Relaxed point defects in Zr5Si3 (P63/mcm)

Each is one defect in a periodic cell, named by the atoms that it adds and removes. Nearby atoms may have rearranged, and its site needn't be the most stable one. Unless it was free, the lattice is the bulk crystal's, which may come from another functional.

One interstitial B atom (BSi24Zr40), relaxed in r2SCAN with the lattice free:
65
Lattice="-8.0024 0 5.5892 -16.0035 0 0.0017 0 -13.849 0" pbc="T T T"
Zr -14.013 -13.841 1.378
Si -11.099 -13.841 1.383
Zr -5.961 -13.841 1.387
Si -3.139 -13.841 1.403
Zr -16.978 -12.128 1.381
Zr -9.003 -12.082 1.377
Si -6.433 -11.151 1.393
Si -14.411 -11.111 1.397
Si -10.428 -9.61 1.4
Si -2.428 -9.611 1.38
Zr -12.996 -8.666 1.402
Zr -4.994 -8.672 1.388
Zr -17.959 -6.916 1.4
Si -15.098 -6.916 1.389
Zr -9.941 -6.916 1.387
Si -7.086 -6.916 1.394
Zr -12.996 -5.167 1.402
Zr -4.994 -5.16 1.388
Si -10.428 -4.222 1.4
Si -2.428 -4.222 1.38
Si -14.411 -2.721 1.397
Si -6.433 -2.682 1.393
Zr -9.003 -1.75 1.377
Zr -16.978 -1.705 1.381
Zr -19.989 -11.518 2.792
Zr -11.987 -11.536 2.791
Zr -15.995 -9.219 2.797
Zr -7.979 -9.219 2.785
Zr -15.995 -4.613 2.797
Zr -7.979 -4.613 2.785
Zr -19.989 -2.314 2.792
Zr -11.987 -2.296 2.791
Si -20.835 -13.841 4.179
Zr -18.013 -13.841 4.196
Si -12.875 -13.841 4.199
Zr -9.961 -13.841 4.205
Zr -14.971 -12.082 4.206
Zr -6.996 -12.128 4.201
Si -17.542 -11.151 4.189
Si -9.563 -11.111 4.185
Si -21.546 -9.611 4.203
Si -13.546 -9.61 4.182
Zr -18.98 -8.672 4.195
Zr -10.978 -8.666 4.181
Si -16.888 -6.916 4.188
Zr -14.033 -6.916 4.196
Si -8.876 -6.916 4.194
Zr -6.015 -6.916 4.182
Zr -18.98 -5.16 4.195
Zr -10.978 -5.167 4.181
Si -21.546 -4.222 4.203
Si -13.546 -4.222 4.182
Si -17.542 -2.682 4.189
Si -9.563 -2.721 4.185
Zr -14.971 -1.75 4.206
Zr -6.996 -1.705 4.201
B -23.99 -13.841 5.587
Zr -19.992 -11.534 5.587
Zr -11.985 -11.534 5.585
Zr -23.99 -9.231 5.587
Zr -15.988 -9.222 5.586
Zr -23.99 -4.601 5.587
Zr -15.988 -4.611 5.586
Zr -19.992 -2.299 5.587
Zr -11.985 -2.299 5.585
